Relaxed point defects in Ba2V2O7 (P-1)

Each is one defect in a periodic cell, named by the atoms that it adds and removes. Nearby atoms may have rearranged, and its site needn't be the most stable one. Unless it was free, the lattice is the bulk crystal's, which may come from another functional.

P in place of one O atom (Ba16O55PV16, charge -1), loosely relaxed in r2SCAN:
88
Lattice="7.2898 -7.3438 -0.0011 7.382 7.3437 -0.0109 0.5724 2.1852 13.3829" pbc="T T T"
O 5.202 0.622 0.231
O 12.628 0.64 0.338
O 2.99 2.442 0.646
O 10.419 2.659 0.599
O 7.322 5.064 0.568
O 7.197 -2.445 0.696
V 8.554 6.093 1.12
V 8.342 -1.349 1.347
V 4.255 1.636 1.395
V 11.555 1.702 1.382
Ba 12.149 -1.827 1.808
Ba 4.923 -1.856 1.934
Ba 8.092 2.654 2.024
Ba 8.039 -4.674 2.136
O 9.56 5.136 2.095
O 7.887 7.268 2.119
O 5.249 -4.602 2.228
O 5.281 2.748 2.19
O 9.457 -2.258 2.28
O 7.548 -0.228 2.342
O 3.632 0.613 2.598
O 10.831 0.782 2.611
O 6.821 4.704 3.943
O 6.736 -2.765 4.104
O 9.68 -4.06 4.505
O 9.715 3.357 4.459
O 11.914 -1.146 4.588
O 7.584 1.653 4.64
Ba 9.206 6.212 4.555
O 7.56 -5.781 4.676
O 4.575 -1.208 4.662
Ba 9.137 -1.158 4.671
Ba 12.24 1.729 4.749
Ba 4.913 1.679 4.773
V 5.877 5.242 5.242
V 5.796 -2.16 5.377
V 8.841 2.372 5.504
V 8.795 -5.027 5.552
O 2.575 1.077 6.014
O 9.899 1.119 5.961
O 5.287 3.941 6.127
O 5.173 -3.434 6.273
O 6.979 6.249 6.296
O 6.888 -1.128 6.411
O 8.253 -4.1 7.026
O 8.31 3.262 7.005
O 9.992 5.604 7.143
O 9.908 -1.746 7.209
O 12.656 1.039 7.322
O 5.338 1.068 7.393
V 6.442 7.15 7.782
V 6.365 -0.2 7.889
V 9.401 4.306 8.021
V 9.329 -3.067 8.069
Ba 2.989 0.494 8.593
Ba 10.321 0.505 8.551
O 7.641 0.51 8.737
O 3.307 3.345 8.71
O 10.656 3.381 8.709
O 7.669 7.92 8.665
Ba 6.04 -4.127 8.836
Ba 6.055 3.324 8.758
O 5.586 6.149 8.824
O 5.46 -1.137 8.954
O 8.479 4.879 9.329
O 8.385 -2.573 9.389
O 11.867 1.434 10.608
O 4.285 1.665 10.761
O 10.04 -0.62 11.035
O 7.302 2.248 11.153
O 5.699 4.401 11.228
Ba 7.216 6.797 11.221
O 10.006 6.915 11.151
O 7.473 -5.134 11.342
O 5.768 -3 11.294
Ba 7.286 -0.531 11.346
Ba 10.45 4.316 11.325
Ba 2.98 4.053 11.465
V 11.145 0.459 11.811
V 3.696 0.64 11.968
V 6.729 3.444 12.18
V 6.771 -3.94 12.298
O 12.331 -0.374 12.687
O 4.963 -0.191 12.685
O 7.991 4.484 12.66
O 7.997 -2.882 12.81
O 2.764 1.633 13.155
P 10.066 1.899 13.159

P in place of one O atom (Ba16O55PV16, charge +1), loosely relaxed in r2SCAN:
88
Lattice="7.2898 -7.3438 -0.0011 7.382 7.3437 -0.0109 0.5724 2.1852 13.3829" pbc="T T T"
P 3.255 3.238 0.246
O 12.486 0.537 0.281
O 5.242 0.565 0.309
O 7.303 -2.264 0.648
O 10.322 2.439 0.578
O 7.353 5.063 0.587
V 8.5 -1.163 1.134
V 8.553 6.153 1.1
V 11.577 1.672 1.383
V 4.444 1.789 1.42
Ba 4.961 -1.753 1.877
O 7.775 7.335 2.007
Ba 8.016 -4.571 2.145
O 9.573 -2.009 2.136
Ba 12.435 -1.694 2.056
O 7.788 0.039 2.053
Ba 8.187 2.786 2.132
O 9.588 5.269 2.121
O 5.227 -4.544 2.158
O 5.526 2.759 2.285
O 3.373 0.988 2.433
O 10.941 0.7 2.615
O 6.763 -2.606 3.968
O 6.864 4.777 4.056
O 9.634 -4.008 4.482
O 9.704 3.347 4.501
O 7.523 -5.734 4.624
Ba 9.182 -1.102 4.607
O 4.614 -1.042 4.563
Ba 9.247 6.181 4.641
O 11.972 -1.095 4.694
O 7.592 1.624 4.668
Ba 4.866 1.781 4.811
Ba 12.219 1.787 4.781
V 5.825 -2.032 5.263
V 5.919 5.291 5.373
V 8.758 -5.005 5.517
V 8.829 2.355 5.549
O 2.531 1.102 6.01
O 9.905 1.118 6.006
O 5.177 -3.305 6.139
O 5.304 3.978 6.216
O 6.93 -1.067 6.335
O 7.032 6.274 6.419
O 8.182 -4.058 6.959
O 8.279 3.245 7.041
O 9.947 -1.778 7.147
O 10.042 5.483 7.199
O 5.337 1.075 7.378
O 12.709 1.11 7.376
V 6.406 -0.168 7.831
V 6.473 7.209 7.873
V 9.317 -3.084 7.987
V 9.39 4.22 8.09
Ba 3.01 0.374 8.577
Ba 10.367 0.424 8.551
O 3.246 3.265 8.642
Ba 5.972 -3.949 8.71
O 7.657 0.546 8.709
O 10.602 3.241 8.801
Ba 6.034 3.309 8.779
O 7.711 7.922 8.771
O 5.531 -1.156 8.884
O 5.573 6.237 8.915
O 8.396 -2.556 9.32
O 8.456 4.819 9.376
O 4.292 1.43 10.742
O 11.827 1.318 10.919
O 9.908 -0.545 11.103
O 5.615 -3.085 11.249
O 5.636 4.275 11.239
O 9.991 6.689 11.198
O 7.446 -5.139 11.34
Ba 7.111 -0.581 11.257
O 7.435 2.201 11.292
Ba 2.715 3.689 11.272
Ba 7.203 6.735 11.265
Ba 10.218 3.956 11.474
V 3.662 0.45 11.974
V 10.933 0.431 12.002
V 6.696 3.386 12.235
V 6.648 -3.974 12.263
O 7.898 4.49 12.736
O 7.841 -2.883 12.78
O 4.923 -0.325 12.763
O 12.025 -0.663 12.991
O 10.027 1.576 13.018
O 2.743 1.573 13.073

P in place of one O atom (Ba16O55PV16, charge +3), loosely relaxed in r2SCAN:
88
Lattice="7.2898 -7.3438 -0.0011 7.382 7.3437 -0.0109 0.5724 2.1852 13.3829" pbc="T T T"
O 9.684 -0.042 0.032
O 12.196 0.426 0.057
O 10.155 -4.265 0.242
O 8.166 -2.623 0.151
O 4.944 0.78 0.347
O 10.29 2.681 0.549
O 7.561 4.901 0.667
V 8.814 -1.151 1.093
V 8.68 6.071 1.13
V 4.103 2.072 1.228
V 11.41 1.697 1.285
Ba 5.009 -1.772 1.823
O 7.565 -0.379 1.87
O 5.25 -4.69 1.994
O 7.781 7.248 1.964
Ba 8.125 2.639 2.113
O 5.235 2.956 2.075
Ba 7.935 -4.765 2.212
O 9.863 -1.869 2.173
Ba 12.708 -1.576 2.158
O 9.749 5.322 2.208
O 3.222 1.263 2.363
O 10.688 0.882 2.571
O 6.717 -2.664 3.875
O 6.831 4.656 4.13
O 9.55 -4.054 4.44
O 4.644 -0.993 4.442
O 9.646 3.249 4.467
O 7.54 1.531 4.609
O 7.459 -5.779 4.685
Ba 9.242 -1.233 4.72
O 12.026 -1.058 4.707
Ba 4.819 1.834 4.729
Ba 9.263 6.059 4.739
Ba 12.126 1.789 4.765
V 5.814 -2.018 5.165
V 5.896 5.255 5.427
V 8.722 -5.037 5.533
V 8.759 2.276 5.52
O 5.093 -3.254 6.032
O 2.527 1.085 5.981
O 9.839 1.06 6.028
O 5.159 3.984 6.228
O 6.943 -1.114 6.266
O 7.029 6.182 6.486
O 8.202 -4.043 6.973
O 8.225 3.237 6.975
O 10.004 -1.822 7.233
O 10.035 5.446 7.235
O 5.379 1.1 7.269
O 12.708 1.106 7.347
V 6.44 -0.141 7.723
V 6.473 7.213 7.876
V 9.325 -3.113 8.051
V 9.345 4.162 8.058
Ba 3.052 0.365 8.534
Ba 5.917 -3.894 8.563
Ba 10.415 0.408 8.586
O 7.688 0.54 8.642
O 3.228 3.211 8.71
Ba 5.99 3.334 8.729
O 7.74 7.92 8.732
O 5.547 -1.116 8.782
O 10.559 3.179 8.755
O 5.572 6.28 8.958
O 8.444 -2.541 9.402
O 8.411 4.721 9.369
O 4.346 1.401 10.742
O 11.568 1.365 10.959
O 5.623 -3.101 11.134
Ba 7.028 -0.666 11.052
Ba 7.285 6.676 11.199
O 10.076 6.656 11.158
O 14.791 2.166 11.302
Ba 2.71 3.543 11.316
O 5.628 4.256 11.253
Ba 10.17 4.006 11.385
O 7.325 2.055 11.488
V 3.747 0.396 11.96
V 6.596 -4.004 12.187
V 6.628 3.358 12.288
V 11.628 1.11 12.591
P 10.101 -0.887 12.725
O 5.051 -0.343 12.729
O 7.77 -2.959 12.801
O 7.866 4.406 12.777
O 12.699 -0.101 13.01
O 2.821 1.495 13.078

P in place of one O atom (Ba16O55PV16, atomic moments summing to 0.9 μB), loosely relaxed in r2SCAN:
88
Lattice="7.2898 -7.3438 -0.0011 7.382 7.3437 -0.0109 0.5724 2.1852 13.3829" pbc="T T T"
O 5.265 0.532 0.288
O 12.508 0.503 0.294
P 3.294 3.236 0.301
O 7.316 -2.276 0.632
O 10.355 2.434 0.565
O 7.319 5.082 0.587
V 8.518 -1.163 1.144
V 8.538 6.157 1.094
V 11.592 1.648 1.377
V 4.487 1.757 1.436
Ba 4.982 -1.765 1.874
Ba 12.348 -1.754 2.022
O 7.802 7.336 2.037
O 5.248 -4.566 2.146
Ba 8.031 -4.546 2.141
O 7.77 0.038 2.056
Ba 8.198 2.774 2.105
O 9.584 5.256 2.087
O 9.546 -2.023 2.2
O 5.571 2.72 2.315
O 3.431 0.933 2.458
O 10.943 0.704 2.624
O 6.745 -2.64 4.004
O 6.86 4.781 4.043
O 9.66 -3.996 4.492
O 9.711 3.369 4.475
O 7.56 -5.749 4.617
O 4.598 -1.073 4.574
Ba 9.158 -1.075 4.617
Ba 9.227 6.234 4.587
O 11.96 -1.1 4.687
O 7.615 1.621 4.664
Ba 4.897 1.758 4.822
Ba 12.252 1.783 4.77
V 5.806 -2.052 5.292
V 5.916 5.293 5.358
V 8.78 -4.998 5.516
V 8.849 2.376 5.531
O 2.556 1.115 6.013
O 9.932 1.147 5.99
O 5.166 -3.322 6.176
O 5.31 3.977 6.206
O 6.906 -1.061 6.348
O 7.026 6.289 6.397
O 8.172 -4.08 6.96
O 8.28 3.261 7.016
O 9.905 -1.774 7.158
O 10.005 5.547 7.156
O 5.321 1.067 7.401
O 12.7 1.1 7.364
V 6.391 -0.177 7.858
V 6.464 7.203 7.865
V 9.291 -3.092 7.992
V 9.377 4.274 8.051
Ba 2.986 0.391 8.596
Ba 10.355 0.446 8.562
O 3.242 3.279 8.642
O 7.647 0.549 8.72
O 10.603 3.315 8.749
Ba 5.962 -4.011 8.788
Ba 6.041 3.31 8.767
O 7.689 7.935 8.769
O 5.523 -1.163 8.913
O 5.568 6.22 8.897
O 8.352 -2.59 9.318
O 8.438 4.849 9.344
O 4.264 1.453 10.744
O 11.707 1.484 10.813
O 9.931 -0.658 11.041
O 5.646 4.256 11.224
O 9.979 6.698 11.208
O 5.639 -3.054 11.301
Ba 7.173 -0.586 11.306
O 7.472 2.209 11.279
O 14.798 2.195 11.303
Ba 2.759 3.77 11.281
Ba 7.141 6.733 11.287
Ba 10.213 3.907 11.469
V 10.925 0.441 11.917
V 3.647 0.467 11.978
V 6.707 3.374 12.23
V 6.662 -3.99 12.279
O 7.895 4.492 12.74
O 7.878 -2.932 12.815
O 4.914 -0.297 12.767
O 12.048 -0.667 12.999
O 2.709 1.592 13.065
O 10.07 1.586 13.123

P in place of one O atom (Ba16O55PV16, charge +2, atomic moments summing to 0.8 μB), loosely relaxed in r2SCAN:
88
Lattice="7.2898 -7.3438 -0.0011 7.382 7.3437 -0.0109 0.5724 2.1852 13.3829" pbc="T T T"
O 12.494 0.552 0.267
O 5.174 0.674 0.403
P 10.433 -3.591 0.499
O 7.319 -2.28 0.563
O 10.29 2.401 0.598
O 7.471 5.009 0.571
V 8.612 -1.317 0.965
V 8.625 6.128 1.108
V 11.555 1.636 1.385
V 4.345 1.948 1.482
O 9.889 -2.486 1.68
Ba 4.955 -1.763 1.851
O 7.752 7.246 2.029
Ba 12.68 -1.586 2.108
O 8.098 -0.212 2.072
Ba 8.155 2.753 2.126
O 9.651 5.266 2.147
Ba 7.88 -4.776 2.206
O 5.177 -4.571 2.186
O 5.466 2.882 2.348
O 3.185 1.174 2.425
O 10.955 0.598 2.586
O 6.805 -2.571 3.908
O 6.91 4.755 4.128
O 9.551 -4.019 4.481
O 4.646 -1.009 4.495
O 9.675 3.276 4.476
Ba 9.26 -1.222 4.619
O 7.529 1.607 4.61
O 7.451 -5.758 4.67
O 12.008 -1.113 4.707
Ba 9.278 6.115 4.702
Ba 4.818 1.812 4.846
Ba 12.146 1.786 4.81
V 5.858 -1.996 5.203
V 5.942 5.278 5.429
V 8.703 -5.024 5.54
V 8.768 2.305 5.518
O 9.824 1.04 5.96
O 2.492 1.09 6.006
O 5.19 -3.265 6.066
O 6.952 -1.051 6.298
O 5.298 3.98 6.265
O 7.05 6.26 6.469
O 8.167 -4.093 7.002
O 8.268 3.219 7.015
O 9.924 -1.828 7.16
O 10.039 5.463 7.232
O 5.33 1.084 7.37
O 12.703 1.105 7.371
V 6.408 -0.157 7.799
V 6.465 7.211 7.901
V 9.292 -3.112 8.036
V 9.361 4.193 8.09
Ba 10.355 0.415 8.48
Ba 3 0.389 8.577
Ba 5.937 -3.939 8.676
O 7.648 0.561 8.693
O 3.23 3.266 8.711
O 10.573 3.219 8.803
Ba 6.011 3.305 8.835
O 7.699 7.931 8.799
O 5.538 -1.146 8.857
O 5.562 6.242 8.943
O 8.376 -2.556 9.358
O 8.432 4.784 9.388
O 4.289 1.496 10.747
O 11.83 1.351 10.843
O 9.977 -0.564 11.008
O 5.641 -3.083 11.227
Ba 7.091 -0.595 11.172
O 9.993 6.754 11.196
Ba 2.779 3.815 11.347
Ba 7.221 6.746 11.267
O 7.476 -5.138 11.379
O 7.284 2.189 11.352
Ba 10.238 4.047 11.45
O 5.569 4.354 11.353
V 10.951 0.45 11.906
V 3.681 0.503 11.97
V 6.67 -3.957 12.259
V 6.639 3.417 12.306
O 4.94 -0.305 12.732
O 7.855 -2.861 12.803
O 7.909 4.463 12.77
O 9.973 1.6 12.883
O 12.098 -0.477 13.045
O 2.794 1.619 13.111

Bi in place of one V atom (Ba16BiO56V15), loosely relaxed in r2SCAN:
88
Lattice="7.2898 -7.3438 -0.0011 7.382 7.3437 -0.0109 0.5724 2.1852 13.3829" pbc="T T T"
O 5.153 0.584 0.304
O 12.474 0.579 0.321
O 7.299 -2.278 0.558
O 2.955 2.447 0.65
O 10.27 2.437 0.614
O 7.365 5.057 0.578
V 8.526 -1.216 1.059
V 8.587 6.123 1.092
V 4.22 1.665 1.429
V 11.529 1.672 1.418
Ba 4.989 -1.787 1.936
Ba 12.329 -1.796 1.907
O 9.552 -2.137 2.048
O 0.484 -0.029 2.04
O 7.82 -0.029 2.023
Ba 8.009 -4.565 2.087
Ba 8.065 2.78 2.098
O 9.603 5.205 2.096
O 5.182 -4.554 2.203
O 5.26 2.781 2.2
O 3.606 0.657 2.642
O 10.894 0.675 2.635
O 6.782 -2.642 4.002
O 6.815 4.68 4.037
O 9.686 3.391 4.449
O 9.67 -3.999 4.454
Ba 9.153 -1.002 4.466
O 7.586 -5.791 4.555
O 11.949 -1.134 4.602
O 7.619 1.603 4.621
Ba 9.224 6.237 4.572
O 4.634 -1.125 4.675
Ba 12.282 1.73 4.779
Ba 4.917 1.755 4.799
V 5.862 -2.103 5.333
V 5.867 5.257 5.327
V 8.782 -5.011 5.462
V 8.84 2.389 5.499
O 2.573 1.133 6.002
O 9.939 1.182 5.956
O 5.227 -3.393 6.193
O 5.232 3.983 6.23
O 6.976 -1.122 6.395
O 6.966 6.273 6.36
O 8.126 -4.11 6.895
O 10.054 -1.422 6.946
O 8.295 3.25 7.014
O 9.969 5.575 7.141
O 5.352 1.048 7.358
O 12.679 1.086 7.382
V 6.4 -0.193 7.851
V 6.432 7.167 7.857
Bi 9.458 -2.967 8.012
V 9.375 4.293 8.038
Ba 3.016 0.402 8.61
Ba 10.319 0.628 8.585
O 7.631 0.555 8.745
O 10.629 3.368 8.731
O 7.684 7.888 8.737
Ba 5.996 -4.04 8.824
Ba 6.106 3.244 8.82
O 5.498 -1.159 8.893
O 3.426 3.11 8.885
O 5.549 6.187 8.901
O 8.443 4.839 9.35
O 8.253 -2.564 9.559
O 4.408 1.446 10.79
O 11.681 1.538 10.751
O 10.028 -0.604 11.133
O 10.054 6.723 11.193
O 5.624 -3.034 11.311
Ba 7.167 -0.602 11.27
O 7.45 2.222 11.316
O 5.691 4.31 11.281
Ba 7.221 6.749 11.262
O 14.736 2.18 11.359
Ba 2.923 3.936 11.535
Ba 10.246 3.975 11.466
V 11.044 0.508 11.939
V 3.724 0.476 11.992
V 6.647 -3.959 12.301
V 6.713 3.392 12.277
O 7.874 -2.901 12.823
O 4.952 -0.323 12.808
O 12.291 -0.268 12.751
O 7.923 4.463 12.8
O 10.075 1.59 13.033
O 2.773 1.581 13.083

Bi in place of one V atom (Ba16BiO56V15, charge +2), loosely relaxed in r2SCAN:
88
Lattice="7.2898 -7.3438 -0.0011 7.382 7.3437 -0.0109 0.5724 2.1852 13.3829" pbc="T T T"
O 12.574 0.557 0.28
O 5.178 0.588 0.379
O 7.244 -2.264 0.566
O 10.359 2.42 0.632
O 7.3 5.141 0.604
O 3.02 2.467 0.752
V 8.482 -1.21 1.066
V 8.534 6.201 1.12
V 11.612 1.622 1.404
V 4.261 1.648 1.534
Ba 12.197 -1.881 1.793
Ba 4.924 -1.842 1.946
Ba 7.991 -4.543 2.031
O 7.813 0.026 1.987
O 9.466 -2.142 2.098
O 0.48 0.019 2.147
Ba 8.125 2.829 2.086
O 9.565 5.247 2.063
O 5.25 -4.602 2.211
O 5.297 2.753 2.319
O 10.974 0.622 2.615
O 3.631 0.652 2.754
O 6.846 -2.534 3.951
O 6.815 4.618 4.044
Ba 9.07 -0.808 4.42
O 9.696 3.581 4.443
O 11.928 -1.233 4.507
Ba 9.235 6.293 4.542
O 7.718 -5.456 4.636
O 7.705 1.714 4.606
O 4.55 -1.287 4.66
Ba 12.368 1.681 4.76
Ba 5.097 1.506 4.883
V 5.846 5.232 5.247
V 5.894 -2.117 5.296
O 9.795 -3.584 5.387
V 8.901 2.546 5.49
V 8.834 -4.966 5.788
O 10.026 1.363 5.901
O 2.626 1.106 5.981
O 5.482 -3.484 6.184
O 6.848 6.355 6.23
O 6.848 -0.898 6.259
O 5.14 3.969 6.282
O 10.044 -1.019 6.862
O 8.332 3.287 7.068
O 9.831 5.759 7.223
Bi 10.597 -2.802 7.398
O 12.535 1.01 7.408
O 8.294 -4.712 7.534
O 5.18 0.955 7.543
O 8.391 -3.256 7.806
V 6.156 6.995 7.803
V 6.31 -0.271 7.881
V 9.355 4.41 8.092
O 5.116 5.813 8.515
Ba 10.092 0.867 8.578
Ba 2.761 0.589 8.709
O 10.672 3.536 8.727
Ba 5.966 -4.144 8.84
O 7.521 0.495 8.807
O 7.356 7.535 8.835
O 5.604 -1.394 8.895
O 3.622 3.254 8.872
Ba 6.29 3.016 9.024
O 8.415 4.812 9.45
O 11.6 1.525 10.713
O 4.332 1.53 10.809
O 9.864 -0.584 11.026
O 14.776 2.194 11.229
O 9.977 6.809 11.222
O 5.702 -3.03 11.309
Ba 7.057 -0.569 11.362
O 7.489 2.168 11.429
O 5.807 4.293 11.35
Ba 7.212 6.713 11.386
Ba 10.329 4.043 11.493
Ba 3.129 4.07 11.576
V 10.926 0.48 11.864
V 3.643 0.563 12.021
V 6.74 -3.978 12.255
V 6.789 3.371 12.385
O 12.14 -0.39 12.632
O 7.984 -2.908 12.73
O 4.861 -0.269 12.816
O 8.006 4.444 12.876
O 10.074 1.549 13.049
O 2.708 1.681 13.108

Bi in place of one V atom (Ba16BiO56V15, charge +4, atomic moments summing to 1.7 μB), loosely relaxed in r2SCAN:
88
Lattice="7.2898 -7.3438 -0.0011 7.382 7.3437 -0.0109 0.5724 2.1852 13.3829" pbc="T T T"
O 12.581 0.533 0.204
O 5.11 0.653 0.205
O 7.181 -2.219 0.498
O 10.428 2.451 0.581
O 7.211 5.219 0.63
O 3.075 2.532 0.929
V 8.401 -1.148 1.01
V 8.461 6.251 1.136
V 11.628 1.571 1.362
V 4.32 1.587 1.551
Ba 4.89 -1.951 1.933
Ba 12.069 -2.038 1.851
Ba 7.974 -4.541 2.031
O 9.38 -2.086 2.023
O 7.704 0.029 1.982
Ba 8.171 2.819 2.049
O 9.516 5.263 2.02
O 5.266 -4.673 2.195
O 0.486 0.044 2.223
O 5.433 2.602 2.333
O 10.957 0.571 2.558
O 3.753 0.454 2.674
O 6.778 4.707 3.946
O 6.88 -2.62 4.017
O 2.702 2.988 3.968
Ba 9.019 -0.863 4.35
O 9.791 3.424 4.444
O 7.712 1.674 4.548
Ba 9.223 6.272 4.489
O 4.548 -1.405 4.656
O 11.822 -1.311 4.678
Ba 12.352 1.688 4.724
Ba 5.112 1.362 4.801
O 7.691 -5.45 4.9
V 5.84 5.158 5.242
V 9.048 -4.556 5.318
V 5.902 -2.173 5.338
V 8.93 2.408 5.46
O 9.965 1.131 5.907
O 9.103 -2.969 6.234
O 5.234 3.754 6.163
O 6.892 6.217 6.248
O 5.508 -3.518 6.257
O 6.779 -0.881 6.296
O 2.778 1.878 6.47
O 8.341 3.21 7
O 10.077 5.517 6.983
O 12.514 0.921 7.321
Bi 3.511 3.765 7.446
O 5.182 1.099 7.593
V 6.132 6.916 7.749
V 6.226 -0.215 7.892
V 9.493 4.26 7.93
O 5.007 5.773 8.399
Ba 10.149 0.598 8.525
Ba 2.738 0.174 8.607
O 10.689 3.273 8.629
O 7.508 0.442 8.807
Ba 13.303 3.055 8.803
O 7.301 7.51 8.802
O 5.397 -1.301 8.864
Ba 6.492 3.048 9.025
O 9.249 -2.22 9.148
O 8.645 4.897 9.257
O 8.084 -2.512 9.434
O 3.479 2.608 9.746
O 4.307 1.767 10.593
O 11.605 1.519 10.666
O 9.752 -0.43 11.081
O 5.681 -3.005 11.244
O 14.734 2.22 11.155
O 5.895 4.38 11.227
O 9.885 6.967 11.231
Ba 7.012 -0.543 11.38
O 7.53 2.244 11.369
Ba 10.339 4.08 11.45
Ba 7.132 6.847 11.428
Ba 3.26 4.428 11.806
V 10.876 0.587 11.878
V 3.491 0.792 11.946
V 6.729 -3.95 12.197
V 6.819 3.45 12.319
O 12.006 -0.422 12.627
O 7.969 -2.881 12.69
O 4.75 0.022 12.675
O 8.023 4.518 12.844
O 10.042 1.678 13.036
O 2.589 1.802 13.079

Bi in place of one V atom (Ba16BiO56V15, charge -2), loosely relaxed in r2SCAN:
88
Lattice="7.2898 -7.3438 -0.0011 7.382 7.3437 -0.0109 0.5724 2.1852 13.3829" pbc="T T T"
O 5.141 0.611 0.206
O 12.527 0.597 0.317
O 7.044 -2.252 0.552
O 7.253 5.209 0.553
O 2.977 2.439 0.67
O 10.264 2.463 0.665
V 8.495 6.251 1.071
Bi 8.152 -0.619 1.19
V 4.237 1.625 1.418
V 11.545 1.663 1.413
Ba 12.017 -1.864 1.832
Ba 4.908 -1.862 1.987
O 0.486 0.142 2.017
Ba 8.047 -4.294 2.054
Ba 8.023 2.948 2.104
O 9.476 5.277 2.071
O 5.212 -4.582 2.183
O 9.43 -1.941 2.185
O 5.262 2.747 2.2
O 3.613 0.6 2.614
O 10.922 0.687 2.647
O 6.925 -0.207 2.891
O 6.866 4.796 3.842
O 6.605 -3.007 4.214
O 9.62 -3.904 4.439
O 9.918 3.478 4.497
Ba 9.223 6.313 4.545
Ba 9.07 -1.097 4.609
O 7.799 1.815 4.62
O 7.711 -5.847 4.664
O 4.504 -1.336 4.743
O 11.918 -1.224 4.657
Ba 5.244 1.349 4.66
Ba 12.42 1.72 4.727
V 5.923 5.173 5.209
V 8.92 -4.998 5.491
V 5.742 -2.26 5.455
V 9.062 2.451 5.515
O 10.073 1.142 5.92
O 2.787 1.167 5.911
O 5.429 3.782 6.011
O 7.031 6.174 6.276
O 5.128 -3.485 6.423
O 6.865 -1.159 6.398
O 8.323 -4.218 7.04
O 8.45 3.22 7.054
O 9.864 -1.79 7.187
O 10.011 5.605 7.247
O 12.729 0.98 7.288
O 5.386 1.031 7.398
V 6.491 7.076 7.756
V 6.402 -0.237 7.905
V 9.338 -3.119 8.068
V 9.461 4.281 8.117
Ba 10.374 0.437 8.511
Ba 3.019 0.523 8.562
O 7.681 0.489 8.74
Ba 6.103 3.282 8.714
O 3.354 3.359 8.74
O 5.606 6.048 8.743
O 7.712 7.824 8.673
Ba 6.057 -4.215 8.888
O 10.698 3.362 8.854
O 5.496 -1.152 8.982
O 8.368 -2.644 9.377
O 8.455 4.785 9.39
O 12.08 1.154 10.464
O 4.323 1.563 10.751
O 9.988 -0.591 11.03
O 9.953 6.846 11.123
O 5.705 4.349 11.185
Ba 7.149 6.816 11.225
O 5.679 -3.055 11.315
O 7.435 2.258 11.267
O 7.458 -5.116 11.353
Ba 7.202 -0.536 11.383
Ba 2.973 4.064 11.478
Ba 10.308 4.089 11.492
V 11.176 0.459 11.756
V 3.637 0.571 11.946
V 6.711 3.443 12.209
V 6.722 -3.948 12.315
O 10.433 1.715 12.626
O 12.262 -0.418 12.724
O 4.826 -0.3 12.727
O 7.931 -2.865 12.809
O 7.912 4.517 12.772
O 2.722 1.666 13.065

Bi in place of one V atom (Ba16BiO56V15, charge -1, atomic moments summing to 0.9 μB), loosely relaxed in r2SCAN:
88
Lattice="7.2898 -7.3438 -0.0011 7.382 7.3437 -0.0109 0.5724 2.1852 13.3829" pbc="T T T"
O 5.155 0.588 0.257
O 12.544 0.613 0.314
O 7.115 -2.358 0.524
O 2.961 2.419 0.618
O 10.26 2.444 0.635
O 7.34 5.109 0.558
Bi 8.409 -0.857 1.052
V 8.559 6.166 1.092
V 4.222 1.647 1.404
V 11.538 1.667 1.401
Ba 4.946 -1.814 1.933
Ba 12.222 -1.82 1.865
Ba 8.044 -4.454 2.078
O 0.491 0.018 2.059
O 9.567 5.221 2.084
O 5.166 -4.565 2.218
O 9.591 -2.115 2.155
O 5.229 2.779 2.193
Ba 8.022 2.818 2.163
O 7.382 0.122 2.605
O 3.6 0.632 2.611
O 10.889 0.654 2.597
O 6.828 4.735 3.932
O 6.745 -2.73 4.063
O 9.692 -4.016 4.488
O 9.718 3.393 4.501
O 7.579 -5.746 4.633
Ba 9.158 -1.148 4.591
Ba 9.231 6.234 4.559
O 4.575 -1.206 4.682
O 11.944 -1.142 4.653
Ba 4.936 1.658 4.759
O 7.568 1.744 4.758
Ba 12.267 1.719 4.753
V 5.909 5.237 5.271
V 5.817 -2.153 5.362
V 8.812 -5.006 5.52
V 8.879 2.394 5.568
O 2.588 1.093 5.986
O 9.93 1.11 5.958
O 5.337 3.921 6.142
O 5.222 -3.442 6.257
O 7.03 6.237 6.305
O 6.918 -1.119 6.381
O 8.256 -4.128 7.019
O 8.351 3.235 7.092
O 9.921 -1.794 7.18
O 10.004 5.566 7.208
O 12.672 1.004 7.317
O 5.334 1.05 7.38
V 6.458 7.12 7.789
V 6.386 -0.201 7.862
V 9.338 -3.099 8.055
V 9.432 4.272 8.107
Ba 10.33 0.431 8.531
Ba 2.997 0.468 8.584
O 7.638 0.533 8.73
O 3.314 3.316 8.716
O 7.678 7.883 8.687
Ba 6.038 -4.157 8.826
Ba 6.076 3.279 8.763
O 10.677 3.332 8.797
O 5.604 6.085 8.796
O 5.501 -1.163 8.919
O 8.403 -2.583 9.377
O 8.483 4.817 9.407
O 12.03 1.23 10.503
O 4.33 1.555 10.754
O 10.027 -0.584 11.089
O 9.992 6.823 11.142
O 5.722 4.33 11.23
Ba 7.215 6.772 11.225
O 7.454 -5.152 11.341
O 5.696 -3.063 11.284
Ba 7.185 -0.597 11.307
O 7.422 2.189 11.316
Ba 2.962 4.021 11.458
Ba 10.33 4.104 11.452
V 11.2 0.472 11.787
V 3.667 0.56 11.957
V 6.719 3.399 12.243
V 6.728 -3.969 12.289
O 12.323 -0.369 12.727
O 4.879 -0.294 12.733
O 10.427 1.742 12.712
O 7.94 -2.895 12.79
O 7.953 4.431 12.799
O 2.752 1.638 13.087
